Relaxed structures from a DFT study of P substituting for Al at the coincidence interface of RuAl(110) with Ti-terminated TiN(111)

They can include metastable forms and reference structures, such as a clean host or a free molecule. Learned potentials proposed many of the starting structures, and made any amorphous part.

A periodic cell (Al77N63PRu78Ti84), relaxed in r2SCAN with the first 68 atoms held:
303
Lattice="-2.9827 8.4365 0 -17.8964 -4.2182 0 0.049 0.2962 22.4024" pbc="T T T"
N -12.57 -0.913 18.349
N -15.535 -0.338 18.343
N -14.607 4.693 18.337
N -14.542 -3.151 18.364
N -17.485 -2.55 18.403
N -9.612 -1.518 18.416
N -18.515 0.248 18.357
N -7.617 0.705 18.439
N -10.617 1.309 18.4
N -13.598 1.882 18.378
N -16.556 2.457 18.387
N -19.497 3.048 18.406
N -8.658 3.514 18.415
N -11.647 4.104 18.364
N -3.623 5.074 18.389
N -6.622 5.694 18.447
N -4.571 7.875 18.431
N -4.587 0.071 18.464
N -2.596 2.283 18.455
N -5.631 2.909 18.454
N -9.627 6.313 18.472
Ti -12.896 -2.577 19.523
Ti -15.791 -1.997 19.533
Ti -11.995 2.434 19.497
Ti -0.883 2.808 19.515
Ti -14.958 3.036 19.514
Ti -12.997 5.222 19.54
Ti -4.922 6.165 19.546
Ti -7.98 -0.923 19.558
Ti -10.929 -0.317 19.562
Ti -13.887 0.222 19.587
Ti -2.849 0.608 19.623
Ti -16.855 0.752 19.596
Ti -5.904 1.201 19.615
Ti -8.972 1.828 19.593
Ti -3.946 3.429 19.582
Ti -17.883 3.623 19.553
Ti -7.011 4.033 19.61
Ti -10.038 4.619 19.611
Ti -1.94 5.539 19.564
Ti -7.95 6.827 19.589
Ti -2.895 8.449 19.572
Ru -15.34 4.634 21.64
Ru -18.453 4.808 21.649
Ru -12.335 0.42 21.672
Ru -9.36 0.365 21.673
Ru -15.378 0.53 21.69
Ru -18.414 0.641 21.697
Ru -0.652 0.641 21.748
Ru -12.19 4.625 21.726
Ru -3.452 4.836 21.716
Ru -6.486 0.363 21.788
Ru -9.165 4.659 21.817
Ru -6.302 4.822 21.774
Al -10.859 -1.746 21.929
Al -13.932 -1.593 21.899
Al -17.003 -1.483 21.92
Ru -3.638 0.549 21.852
Al -13.752 2.548 21.922
Al -10.732 2.527 21.921
Al -16.845 2.63 21.941
Al -7.798 2.546 21.99
Al -4.996 2.647 22.024
Al -2.088 2.718 21.974
Al -19.919 2.755 21.967
Al -10.791 6.669 22.092
Al -4.99 6.977 22.1
Al -7.888 6.814 22.215
Al -16.95 -3.953 1.535
Ru -15.443 -1.88 1.535
Ru -12.421 -1.936 1.528
Al -16.932 0.244 1.508
Al -13.905 0.187 1.493
Al -10.905 0.156 1.511
Ru -15.396 2.307 1.542
Al -16.914 4.434 1.489
Al -13.886 4.38 1.505
Al -2.029 4.482 1.546
Ru -9.426 -1.962 1.603
Ru -18.439 -1.843 1.586
Al -7.954 0.175 1.604
Al -2.041 0.267 1.626
Ru -12.382 2.271 1.557
Ru -9.412 2.278 1.6
Ru -6.46 2.311 1.645
Ru -18.422 2.36 1.56
Ru -3.508 2.353 1.632
Al -10.882 4.365 1.599
Al -4.963 4.452 1.624
Ru -3.505 6.598 1.637
Al -5.013 0.218 1.68
Al -7.898 4.405 1.666
Ru -9.439 6.493 1.734
Ru -6.457 6.565 1.738
Al -13.916 -1.906 3.646
Ru -18.412 0.22 3.648
Ru -15.416 0.206 3.608
Ru -12.412 0.195 3.619
Ru -18.396 4.436 3.635
Ru -15.408 4.416 3.621
Al -16.914 -1.894 3.68
Al -10.931 -1.915 3.685
Ru -9.438 0.194 3.678
Ru -6.473 0.205 3.749
Ru -0.501 0.225 3.695
Al -19.884 2.331 3.719
Al -16.911 2.319 3.662
Al -13.911 2.306 3.66
Al -10.918 2.306 3.71
Al -1.999 2.326 3.738
Ru -12.424 4.406 3.666
Ru -9.436 4.414 3.735
Ru -3.482 4.441 3.715
Ru -3.487 0.221 3.753
Al -7.951 2.314 3.759
Al -4.973 2.324 3.78
Ru -6.446 4.431 3.756
Al -10.948 6.525 3.782
Al -7.954 6.538 3.833
Al -4.957 6.548 3.808
Al -16.91 0.19 5.705
Al -13.92 0.206 5.68
Al -10.918 0.226 5.742
Al -16.897 4.417 5.737
Ru -18.382 -1.929 5.823
Ru -15.399 -1.92 5.761
Ru -12.416 -1.894 5.769
Ru -9.452 -1.88 5.841
Al -7.957 0.229 5.836
Al -1.972 0.192 5.835
Ru -18.391 2.293 5.807
Ru -15.421 2.311 5.762
Ru -12.436 2.333 5.781
Al -19.868 4.407 5.776
Al -13.923 4.433 5.752
Al -10.954 4.444 5.804
Al -1.984 4.402 5.799
Al -4.969 0.218 5.867
Ru -9.445 2.346 5.853
Ru -6.472 2.339 5.889
Ru -3.462 2.311 5.875
Al -7.957 4.444 5.857
Al -4.956 4.419 5.874
Ru -6.46 6.53 5.898
Ru -3.45 6.506 5.864
Ru -9.457 6.558 5.901
Al -13.876 -1.914 7.837
Ru -15.416 0.173 7.778
Ru -12.433 0.252 7.782
Al -16.845 -1.967 7.892
Al -10.929 -1.857 7.915
Ru -18.369 0.14 7.875
Ru -0.448 0.14 7.937
Ru -9.449 0.286 7.929
Al -16.908 2.289 7.892
Al -13.974 2.338 7.852
Al -10.989 2.382 7.915
Ru -18.368 4.38 7.884
Ru -15.41 4.434 7.869
Ru -12.457 4.471 7.914
Ru -9.485 4.48 7.948
Al -4.94 6.536 7.943
Ru -3.441 0.182 7.986
Ru -6.461 0.253 7.998
Al -19.856 2.242 7.971
Al -4.948 2.27 7.955
Al -1.936 2.256 7.977
Al -7.967 2.382 8.017
Ru -6.434 4.443 8.044
Al -10.966 6.598 8.003
Al -7.962 6.558 8.017
Ru -3.496 4.364 8.053
Al -13.936 0.221 9.702
Al -16.831 0.048 9.822
Al -11.032 0.376 9.824
Al -19.744 4.302 9.945
Al -16.826 4.387 9.892
Al -14.02 4.499 9.922
P -4.994 4.466 9.892
Al -1.842 0.059 10.007
Al -4.888 0.204 10.023
Al -7.939 0.402 10.008
Al -1.82 4.262 9.97
Al -11.095 4.526 9.995
Al -8.155 4.51 10.008
Ru -15.199 -1.957 10.066
Ru -12.348 -1.76 10.13
Ru -15.532 2.21 10.146
Ru -12.661 2.382 10.097
Ru -18.189 -2.065 10.172
Ru -9.465 -1.739 10.247
Ru -18.392 2.21 10.187
Ru -3.379 2.258 10.248
Ru -9.629 2.422 10.189
Ru -3.469 6.274 10.225
Ru -6.421 6.442 10.215
Ru -9.482 6.656 10.235
Ru -6.355 2.564 10.274
Ti -12.959 -2.581 12.302
Ti -16.01 -1.988 12.29
Ti -13.894 0.232 12.326
Ti -11.802 2.436 12.307
Ti -1.046 2.828 12.348
Ti -14.828 3.024 12.303
Ti -3.97 3.453 12.3
Ti -17.899 3.631 12.334
Ti -12.87 5.23 12.321
Ti -4.991 6.309 12.343
Ti -7.952 6.832 12.327
Ti -7.932 -1.059 12.35
Ti -10.883 -0.458 12.36
Ti -3.065 0.621 12.372
Ti -16.923 0.893 12.368
Ti -5.963 1.19 12.384
Ti -8.848 1.825 12.382
Ti -6.892 4.019 12.391
Ti -9.85 4.622 12.429
Ti -2.007 5.732 12.351
Ti -3.064 8.467 12.4
N -12.216 0.742 13.444
N -16.264 -3.661 13.46
N -11.242 -2.085 13.478
N -14.273 -1.449 13.453
N -17.269 -0.817 13.484
N -9.247 0.134 13.503
N -1.375 1.173 13.509
N -15.22 1.364 13.468
N -4.319 1.776 13.529
N -18.218 1.983 13.525
N -13.182 3.542 13.498
N -2.353 4.008 13.497
N -16.211 4.148 13.458
N -5.288 4.601 13.505
N -8.244 5.175 13.54
N -11.224 5.747 13.517
N -6.284 -0.469 13.563
N -7.235 2.361 13.566
N -10.194 2.95 13.552
N -3.326 6.809 13.557
N -6.305 7.396 13.568
Ti -14.592 -3.134 14.644
Ti -17.567 -2.517 14.687
Ti -9.575 -1.547 14.702
Ti -12.576 -0.931 14.676
Ti -15.578 -0.32 14.668
Ti -18.571 0.303 14.702
Ti -7.616 0.676 14.746
Ti -10.575 1.275 14.694
Ti -13.545 1.863 14.656
Ti -2.655 2.304 14.709
Ti -16.536 2.494 14.676
Ti -5.608 2.895 14.745
Ti -19.53 3.116 14.707
Ti -11.569 4.093 14.727
Ti -14.571 4.7 14.673
Ti -3.642 5.132 14.712
Ti -6.626 5.711 14.729
Ti -9.579 6.297 14.734
Ti -4.635 7.935 14.749
Ti -4.639 0.087 14.768
Ti -8.574 3.498 14.764
N -12.908 -2.606 15.908
N -15.886 -2.003 15.922
N -10.923 -0.391 15.935
N -13.905 0.207 15.91
N -16.884 0.807 15.927
N -11.914 2.414 15.935
N -14.897 3.014 15.915
N -17.877 3.626 15.931
N -12.912 5.235 15.937
N -7.935 -0.989 15.98
N -2.974 0.627 15.989
N -5.949 1.227 16.002
N -8.929 1.82 15.978
N -0.982 2.824 15.952
N -3.967 3.431 15.976
N -6.944 4.042 15.996
N -9.927 4.642 15.98
N -1.975 5.637 15.955
N -4.96 6.248 15.984
N -7.936 6.851 16.003
N -2.967 8.452 15.96
Ti -14.215 -1.466 17.144
Ti -13.266 3.557 17.149
Ti -11.242 -2.057 17.172
Ti -17.207 -0.875 17.169
Ti -6.281 -0.449 17.238
Ti -9.281 0.164 17.215
Ti -12.262 0.759 17.184
Ti -1.293 1.141 17.226
Ti -15.223 1.345 17.189
Ti -18.199 1.922 17.196
Ti -7.269 2.357 17.238
Ti -10.272 2.962 17.191
Ti -2.314 3.94 17.205
Ti -16.232 4.163 17.155
Ti -5.305 4.564 17.234
Ti -19.195 4.759 17.193
Ti -11.269 5.782 17.224
Ti -3.271 6.754 17.213
Ti -6.266 7.378 17.246
Ti -4.269 1.755 17.268
Ti -8.296 5.193 17.258

A periodic cell (Al77N63PRu78Ti84), relaxed in r2SCAN with the first 68 atoms held:
303
Lattice="-2.9827 8.4365 0 -17.8964 -4.2182 0 0.049 0.2962 22.4024" pbc="T T T"
N -12.57 -0.913 18.349
N -15.535 -0.338 18.343
N -14.607 4.693 18.337
N -14.542 -3.151 18.364
N -17.485 -2.55 18.403
N -9.612 -1.518 18.416
N -18.515 0.248 18.357
N -7.617 0.705 18.439
N -10.617 1.309 18.4
N -13.598 1.882 18.378
N -16.556 2.457 18.387
N -19.497 3.048 18.406
N -8.658 3.514 18.415
N -11.647 4.104 18.364
N -3.623 5.074 18.389
N -6.622 5.694 18.447
N -4.571 7.875 18.431
N -4.587 0.071 18.464
N -2.596 2.283 18.455
N -5.631 2.909 18.454
N -9.627 6.313 18.472
Ti -12.896 -2.577 19.523
Ti -15.791 -1.997 19.533
Ti -11.995 2.434 19.497
Ti -0.883 2.808 19.515
Ti -14.958 3.036 19.514
Ti -12.997 5.222 19.54
Ti -4.922 6.165 19.546
Ti -7.98 -0.923 19.558
Ti -10.929 -0.317 19.562
Ti -13.887 0.222 19.587
Ti -2.849 0.608 19.623
Ti -16.855 0.752 19.596
Ti -5.904 1.201 19.615
Ti -8.972 1.828 19.593
Ti -3.946 3.429 19.582
Ti -17.883 3.623 19.553
Ti -7.011 4.033 19.61
Ti -10.038 4.619 19.611
Ti -1.94 5.539 19.564
Ti -7.95 6.827 19.589
Ti -2.895 8.449 19.572
Ru -15.34 4.634 21.64
Ru -18.453 4.808 21.649
Ru -12.335 0.42 21.672
Ru -9.36 0.365 21.673
Ru -15.378 0.53 21.69
Ru -18.414 0.641 21.697
Ru -0.652 0.641 21.748
Ru -12.19 4.625 21.726
Ru -3.452 4.836 21.716
Ru -6.486 0.363 21.788
Ru -9.165 4.659 21.817
Ru -6.302 4.822 21.774
Al -10.859 -1.746 21.929
Al -13.932 -1.593 21.899
Al -17.003 -1.483 21.92
Ru -3.638 0.549 21.852
Al -13.752 2.548 21.922
Al -10.732 2.527 21.921
Al -16.845 2.63 21.941
Al -7.798 2.546 21.99
Al -4.996 2.647 22.024
Al -2.088 2.718 21.974
Al -19.919 2.755 21.967
Al -10.791 6.669 22.092
Al -4.99 6.977 22.1
Al -7.888 6.814 22.215
Al -16.958 -3.95 1.536
Ru -15.452 -1.877 1.534
Ru -12.43 -1.934 1.528
Al -16.942 0.248 1.51
Al -13.916 0.189 1.495
Al -10.916 0.158 1.512
Ru -15.404 2.311 1.543
Al -16.925 4.437 1.494
Al -13.898 4.382 1.508
Al -2.035 4.485 1.545
Ru -9.437 -1.961 1.603
Ru -18.448 -1.838 1.585
Al -7.967 0.175 1.6
Al -2.048 0.271 1.625
Ru -12.392 2.274 1.558
Ru -9.422 2.28 1.601
Ru -6.47 2.313 1.645
Ru -18.431 2.364 1.559
Ru -3.518 2.357 1.631
Al -10.893 4.367 1.601
Al -4.974 4.455 1.622
Ru -3.513 6.601 1.637
Al -5.026 0.22 1.673
Al -7.91 4.407 1.665
Ru -9.448 6.494 1.734
Ru -6.467 6.568 1.738
Al -13.935 -1.9 3.646
Ru -18.43 0.227 3.65
Ru -15.434 0.212 3.612
Ru -12.433 0.199 3.62
Ru -18.416 4.441 3.643
Ru -15.428 4.422 3.626
Al -16.931 -1.887 3.681
Al -10.951 -1.911 3.687
Ru -9.457 0.196 3.677
Ru -6.492 0.206 3.743
Ru -3.509 0.225 3.746
Ru -0.516 0.234 3.696
Al -19.902 2.339 3.723
Al -16.928 2.325 3.661
Al -13.932 2.31 3.664
Al -10.939 2.308 3.709
Al -2.023 2.334 3.736
Ru -12.444 4.408 3.669
Ru -9.455 4.415 3.735
Ru -3.5 4.448 3.708
Al -7.967 2.316 3.763
Al -4.991 2.328 3.779
Ru -6.468 4.433 3.752
Al -10.969 6.526 3.78
Al -7.972 6.539 3.834
Al -4.98 6.553 3.8
Al -16.936 0.198 5.71
Al -13.953 0.213 5.688
Al -10.951 0.226 5.739
Ru -18.42 -1.923 5.817
Ru -15.423 -1.916 5.766
Ru -12.447 -1.89 5.772
Ru -9.477 -1.879 5.84
Al -7.983 0.228 5.831
Al -2.007 0.203 5.818
Ru -18.409 2.313 5.809
Ru -15.452 2.324 5.768
Ru -12.464 2.337 5.784
Ru -9.474 2.344 5.849
Al -19.888 4.418 5.797
Al -16.932 4.427 5.752
Al -13.951 4.439 5.757
Al -10.979 4.444 5.809
Al -2.008 4.417 5.791
Al -5.002 0.219 5.856
Ru -6.49 2.333 5.892
Ru -3.498 2.313 5.879
Al -7.987 4.442 5.855
Al -4.982 4.427 5.855
Ru -6.484 6.539 5.899
Ru -3.494 6.533 5.854
Ru -9.485 6.554 5.898
Al -16.884 -1.907 7.833
Al -13.915 -1.894 7.84
Ru -15.459 0.204 7.794
Ru -12.473 0.265 7.788
Al -10.968 -1.855 7.911
Ru -18.396 0.159 7.893
Ru -9.494 0.279 7.913
Al -19.886 2.231 7.899
Al -16.955 2.322 7.9
Al -14.011 2.353 7.859
Al -11.024 2.388 7.918
Ru -15.458 4.445 7.875
Ru -12.494 4.475 7.917
Ru -0.47 0.143 7.973
Ru -6.494 0.249 7.986
Ru -3.479 0.194 7.956
Al -4.985 2.316 8.022
Al -1.959 2.267 7.979
Al -8.015 2.368 8.008
Ru -18.457 4.41 8.013
Ru -6.506 4.437 7.971
Ru -3.473 4.384 7.963
Ru -9.521 4.477 7.958
Al -4.978 6.495 7.987
Al -10.996 6.596 8.006
Al -7.995 6.559 8.018
Al -13.987 0.23 9.71
Al -16.91 0.05 9.846
Al -11.072 0.385 9.825
P -19.919 4.247 9.831
Al -16.796 4.441 9.932
Al -14.046 4.513 9.926
Al -1.965 0.085 9.975
Al -4.926 0.208 10.013
Al -8.008 0.358 9.984
Al -1.912 4.327 9.967
Al -5.001 4.419 9.972
Al -11.122 4.519 9.997
Al -8.104 4.49 9.992
Ru -18.143 -2.162 10.143
Ru -15.245 -1.945 10.072
Ru -12.388 -1.743 10.123
Ru -12.714 2.389 10.111
Ru -9.509 -1.746 10.245
Ru -15.61 2.21 10.161
Ru -18.493 2.39 10.199
Ru -9.668 2.417 10.19
Ru -6.476 6.502 10.22
Ru -3.438 6.46 10.178
Ru -9.511 6.628 10.244
Ru -3.372 2.257 10.252
Ru -6.505 2.411 10.274
Ti -12.936 -2.581 12.311
Ti -15.967 -1.966 12.307
Ti -13.873 0.236 12.33
Ti -11.797 2.439 12.304
Ti -1.023 2.818 12.327
Ti -14.82 3.021 12.305
Ti -17.865 3.621 12.338
Ti -12.859 5.225 12.322
Ti -4.972 6.299 12.312
Ti -7.946 6.832 12.327
Ti -3.016 8.453 12.317
Ti -7.918 -1.064 12.352
Ti -10.862 -0.455 12.357
Ti -3.05 0.614 12.387
Ti -16.9 0.898 12.38
Ti -5.952 1.197 12.392
Ti -8.835 1.836 12.375
Ti -3.942 3.43 12.359
Ti -6.874 4.02 12.398
Ti -9.84 4.622 12.417
Ti -1.99 5.709 12.385
N -12.201 0.744 13.446
N -19.224 4.771 13.432
N -11.228 -2.084 13.478
N -14.253 -1.448 13.458
N -17.256 -0.82 13.481
N -9.235 0.139 13.499
N -1.344 1.161 13.486
N -15.204 1.362 13.475
N -4.303 1.767 13.545
N -18.206 1.978 13.527
N -13.174 3.542 13.502
N -2.328 3.996 13.51
N -16.193 4.147 13.472
N -5.275 4.596 13.523
N -8.233 5.174 13.536
N -11.215 5.747 13.515
N -3.309 6.808 13.537
N -6.278 -0.468 13.565
N -7.224 2.363 13.577
N -10.185 2.953 13.551
N -6.29 7.392 13.565
Ti -14.573 -3.132 14.652
Ti -17.557 -2.527 14.669
Ti -9.568 -1.543 14.701
Ti -12.567 -0.93 14.676
Ti -15.565 -0.322 14.674
Ti -18.559 0.292 14.704
Ti -7.608 0.677 14.743
Ti -10.563 1.276 14.692
Ti -13.535 1.864 14.662
Ti -2.632 2.296 14.713
Ti -16.528 2.49 14.683
Ti -19.517 3.114 14.7
Ti -11.559 4.094 14.726
Ti -14.558 4.7 14.678
Ti -3.636 5.13 14.715
Ti -6.606 5.711 14.722
Ti -9.571 6.297 14.731
Ti -4.611 7.928 14.728
Ti -4.633 0.084 14.771
Ti -5.598 2.893 14.755
Ti -8.565 3.5 14.765
N -12.901 -2.605 15.91
N -15.881 -2.007 15.92
N -10.916 -0.39 15.936
N -13.898 0.207 15.912
N -16.877 0.805 15.93
N -11.907 2.415 15.935
N -0.969 2.817 15.95
N -14.889 3.014 15.918
N -17.871 3.625 15.931
N -12.904 5.236 15.938
N -2.958 8.45 15.949
N -7.929 -0.989 15.98
N -2.962 0.621 15.986
N -5.943 1.225 16.006
N -8.924 1.821 15.978
N -3.956 3.428 15.979
N -6.938 4.042 15.998
N -9.921 4.642 15.981
N -1.966 5.637 15.955
N -4.95 6.25 15.982
N -7.929 6.849 16.004
Ti -14.211 -1.466 17.146
Ti -11.239 -2.057 17.172
Ti -17.203 -0.878 17.166
Ti -6.279 -0.45 17.24
Ti -9.278 0.165 17.215
Ti -12.258 0.759 17.183
Ti -1.289 1.138 17.222
Ti -15.22 1.345 17.191
Ti -18.196 1.921 17.198
Ti -7.268 2.355 17.24
Ti -10.27 2.963 17.19
Ti -13.263 3.558 17.151
Ti -2.311 3.94 17.206
Ti -16.23 4.162 17.156
Ti -5.302 4.565 17.236
Ti -19.193 4.758 17.19
Ti -11.266 5.781 17.224
Ti -3.268 6.754 17.21
Ti -6.261 7.377 17.244
Ti -4.265 1.754 17.271
Ti -8.294 5.194 17.257

A periodic cell (Al77N63PRu78Ti84), relaxed in r2SCAN with the first 68 atoms held:
303
Lattice="-2.9827 8.4365 0 -17.8964 -4.2182 0 0.049 0.2962 22.4024" pbc="T T T"
N -12.57 -0.913 18.349
N -15.535 -0.338 18.343
N -14.607 4.693 18.337
N -14.542 -3.151 18.364
N -17.485 -2.55 18.403
N -9.612 -1.518 18.416
N -18.515 0.248 18.357
N -7.617 0.705 18.439
N -10.617 1.309 18.4
N -13.598 1.882 18.378
N -16.556 2.457 18.387
N -19.497 3.048 18.406
N -8.658 3.514 18.415
N -11.647 4.104 18.364
N -3.623 5.074 18.389
N -6.622 5.694 18.447
N -4.571 7.875 18.431
N -4.587 0.071 18.464
N -2.596 2.283 18.455
N -5.631 2.909 18.454
N -9.627 6.313 18.472
Ti -12.896 -2.577 19.523
Ti -15.791 -1.997 19.533
Ti -11.995 2.434 19.497
Ti -0.883 2.808 19.515
Ti -14.958 3.036 19.514
Ti -12.997 5.222 19.54
Ti -4.922 6.165 19.546
Ti -7.98 -0.923 19.558
Ti -10.929 -0.317 19.562
Ti -13.887 0.222 19.587
Ti -2.849 0.608 19.623
Ti -16.855 0.752 19.596
Ti -5.904 1.201 19.615
Ti -8.972 1.828 19.593
Ti -3.946 3.429 19.582
Ti -17.883 3.623 19.553
Ti -7.011 4.033 19.61
Ti -10.038 4.619 19.611
Ti -1.94 5.539 19.564
Ti -7.95 6.827 19.589
Ti -2.895 8.449 19.572
Ru -15.34 4.634 21.64
Ru -18.453 4.808 21.649
Ru -12.335 0.42 21.672
Ru -9.36 0.365 21.673
Ru -15.378 0.53 21.69
Ru -18.414 0.641 21.697
Ru -0.652 0.641 21.748
Ru -12.19 4.625 21.726
Ru -3.452 4.836 21.716
Ru -6.486 0.363 21.788
Ru -9.165 4.659 21.817
Ru -6.302 4.822 21.774
Al -10.859 -1.746 21.929
Al -13.932 -1.593 21.899
Al -17.003 -1.483 21.92
Ru -3.638 0.549 21.852
Al -13.752 2.548 21.922
Al -10.732 2.527 21.921
Al -16.845 2.63 21.941
Al -7.798 2.546 21.99
Al -4.996 2.647 22.024
Al -2.088 2.718 21.974
Al -19.919 2.755 21.967
Al -10.791 6.669 22.092
Al -4.99 6.977 22.1
Al -7.888 6.814 22.215
Al -16.947 -3.948 1.534
Ru -15.441 -1.875 1.536
Ru -12.418 -1.931 1.528
Al -16.926 0.25 1.508
Al -13.902 0.191 1.494
Al -10.903 0.161 1.511
Ru -15.392 2.313 1.543
Al -16.912 4.438 1.489
Al -13.883 4.385 1.506
Al -2.025 4.487 1.543
Ru -9.425 -1.957 1.603
Ru -18.437 -1.837 1.588
Al -7.952 0.179 1.605
Al -2.038 0.272 1.625
Ru -12.38 2.276 1.556
Ru -9.41 2.283 1.6
Ru -6.459 2.315 1.644
Ru -18.42 2.366 1.561
Ru -3.504 2.358 1.632
Al -10.878 4.37 1.602
Al -4.962 4.456 1.623
Ru -3.502 6.604 1.637
Al -5.01 0.223 1.679
Al -7.897 4.409 1.664
Ru -9.436 6.498 1.734
Ru -6.455 6.57 1.738
Al -13.911 -1.896 3.649
Ru -18.405 0.231 3.645
Ru -15.407 0.216 3.613
Ru -12.408 0.203 3.62
Ru -18.391 4.446 3.635
Ru -15.403 4.426 3.62
Al -16.906 -1.883 3.682
Al -10.926 -1.905 3.687
Ru -9.435 0.204 3.679
Ru -6.466 0.212 3.748
Ru -0.496 0.239 3.695
Al -19.882 2.343 3.723
Al -16.904 2.329 3.662
Al -13.903 2.315 3.664
Al -10.917 2.316 3.706
Al -1.998 2.337 3.742
Ru -12.418 4.415 3.668
Ru -9.428 4.422 3.738
Ru -3.474 4.452 3.708
Ru -3.48 0.23 3.753
Al -7.942 2.321 3.763
Al -4.965 2.332 3.775
Ru -6.446 4.438 3.753
Al -10.947 6.534 3.778
Al -7.946 6.545 3.835
Al -4.949 6.557 3.803
Al -16.904 0.205 5.708
Al -13.902 0.223 5.691
Al -10.915 0.239 5.745
Al -16.888 4.433 5.736
Al -13.919 4.446 5.747
Ru -18.375 -1.913 5.821
Ru -15.389 -1.901 5.765
Ru -12.409 -1.88 5.772
Ru -9.444 -1.867 5.843
Al -7.951 0.241 5.83
Al -1.968 0.208 5.838
Ru -18.38 2.312 5.805
Ru -15.413 2.324 5.764
Ru -12.423 2.35 5.789
Ru -9.446 2.363 5.847
Al -19.859 4.425 5.776
Al -4.954 4.433 5.849
Al -1.97 4.419 5.784
Al -10.94 4.458 5.811
Al -4.961 0.222 5.866
Ru -6.445 2.343 5.888
Ru -3.465 2.315 5.882
Al -7.949 4.452 5.871
Ru -6.439 6.539 5.898
Ru -3.45 6.531 5.868
Ru -9.456 6.559 5.892
Al -13.856 -1.886 7.845
Ru -15.402 0.19 7.779
Ru -12.403 0.281 7.808
Al -16.838 -1.948 7.893
Al -10.924 -1.841 7.918
Ru -18.359 0.157 7.877
Ru -0.444 0.16 7.931
Ru -9.444 0.289 7.929
Al -16.899 2.306 7.894
Al -7.966 2.341 7.938
Al -13.962 2.353 7.851
Al -10.96 2.415 7.93
Ru -18.351 4.406 7.884
Ru -3.441 4.397 7.934
Ru -15.399 4.451 7.87
Ru -12.447 4.489 7.901
Ru -3.439 0.2 7.99
Ru -6.455 0.252 7.992
Al -19.835 2.278 7.968
Al -4.952 2.323 8.022
Al -1.93 2.271 7.981
Ru -6.505 4.447 8.046
Ru -9.428 4.504 8.037
Al -4.941 6.508 8.002
Al -10.95 6.601 8.003
Al -7.948 6.611 7.956
Al -13.922 0.244 9.706
Al -16.823 0.076 9.817
Al -10.957 0.459 9.865
Al -19.729 4.341 9.943
Al -1.907 4.298 9.943
Al -16.817 4.41 9.893
Al -14.024 4.518 9.925
P -8.018 4.544 9.907
Al -1.849 0.092 9.998
Al -4.915 0.187 10.027
Al -7.936 0.374 10.004
Al -4.881 4.41 9.966
Al -11.174 4.538 10.002
Ru -15.185 -1.931 10.072
Ru -15.509 2.235 10.139
Ru -12.64 2.403 10.094
Ru -18.187 -2.02 10.166
Ru -12.314 -1.71 10.153
Ru -9.447 -1.712 10.239
Ru -18.371 2.214 10.199
Ru -6.526 2.496 10.246
Ru -9.514 2.594 10.204
Ru -6.486 6.434 10.218
Ru -3.415 6.428 10.208
Ru -9.425 6.523 10.221
Ru -3.378 2.235 10.264
Ti -12.961 -2.585 12.298
Ti -16.013 -1.99 12.293
Ti -7.938 -1.072 12.348
Ti -13.897 0.224 12.329
Ti -11.8 2.425 12.312
Ti -1.052 2.823 12.341
Ti -14.831 3.022 12.307
Ti -17.897 3.629 12.329
Ti -6.916 4.029 12.325
Ti -12.876 5.22 12.336
Ti -2.007 5.734 12.349
Ti -4.997 6.299 12.315
Ti -10.897 -0.478 12.37
Ti -3.073 0.618 12.378
Ti -16.924 0.889 12.367
Ti -5.971 1.203 12.38
Ti -8.854 1.798 12.39
Ti -3.963 3.432 12.373
Ti -9.853 4.616 12.392
Ti -7.962 6.86 12.359
Ti -3.066 8.466 12.399
N -12.221 0.734 13.449
N -11.246 -2.095 13.487
N -14.275 -1.454 13.455
N -17.274 -0.82 13.484
N -9.25 0.115 13.507
N -1.377 1.169 13.511
N -15.222 1.359 13.469
N -4.324 1.771 13.545
N -18.221 1.981 13.524
N -10.195 2.943 13.545
N -13.182 3.535 13.499
N -2.347 4.008 13.506
N -16.212 4.144 13.462
N -5.305 4.594 13.505
N -19.248 4.772 13.459
N -8.249 5.172 13.508
N -11.224 5.738 13.512
N -6.293 -0.464 13.56
N -7.242 2.365 13.555
N -3.331 6.806 13.553
N -6.309 7.393 13.569
Ti -14.594 -3.138 14.643
Ti -17.57 -2.522 14.687
Ti -9.576 -1.554 14.706
Ti -12.581 -0.937 14.68
Ti -15.58 -0.323 14.67
Ti -18.577 0.299 14.699
Ti -7.619 0.669 14.739
Ti -10.577 1.266 14.696
Ti -13.546 1.86 14.657
Ti -2.651 2.299 14.721
Ti -16.54 2.489 14.677
Ti -5.624 2.9 14.742
Ti -19.532 3.114 14.705
Ti -11.566 4.088 14.724
Ti -14.573 4.695 14.68
Ti -3.648 5.135 14.713
Ti -6.618 5.704 14.716
Ti -9.586 6.292 14.726
Ti -4.641 7.928 14.743
Ti -4.647 0.092 14.773
Ti -8.578 3.496 14.751
N -12.911 -2.609 15.91
N -15.888 -2.006 15.922
N -10.924 -0.395 15.937
N -13.907 0.205 15.911
N -16.885 0.806 15.927
N -11.913 2.411 15.934
N -14.898 3.009 15.917
N -17.879 3.623 15.931
N -12.912 5.229 15.939
N -7.935 -0.992 15.979
N -2.976 0.623 15.992
N -5.955 1.228 16.001
N -8.93 1.82 15.974
N -0.982 2.822 15.954
N -3.973 3.431 15.978
N -6.95 4.042 15.99
N -9.926 4.639 15.976
N -1.977 5.636 15.955
N -4.964 6.247 15.984
N -7.94 6.848 16
N -2.969 8.45 15.959
Ti -14.216 -1.467 17.145
Ti -11.242 -2.058 17.173
Ti -17.209 -0.876 17.167
Ti -6.284 -0.451 17.24
Ti -9.282 0.164 17.215
Ti -12.262 0.758 17.184
Ti -1.294 1.139 17.226
Ti -15.224 1.345 17.191
Ti -18.2 1.921 17.197
Ti -7.271 2.355 17.236
Ti -10.272 2.962 17.189
Ti -13.267 3.555 17.151
Ti -2.315 3.941 17.207
Ti -16.233 4.161 17.156
Ti -5.306 4.564 17.233
Ti -19.196 4.758 17.193
Ti -11.268 5.779 17.222
Ti -3.273 6.754 17.211
Ti -6.268 7.376 17.245
Ti -4.271 1.754 17.27
Ti -8.297 5.191 17.254
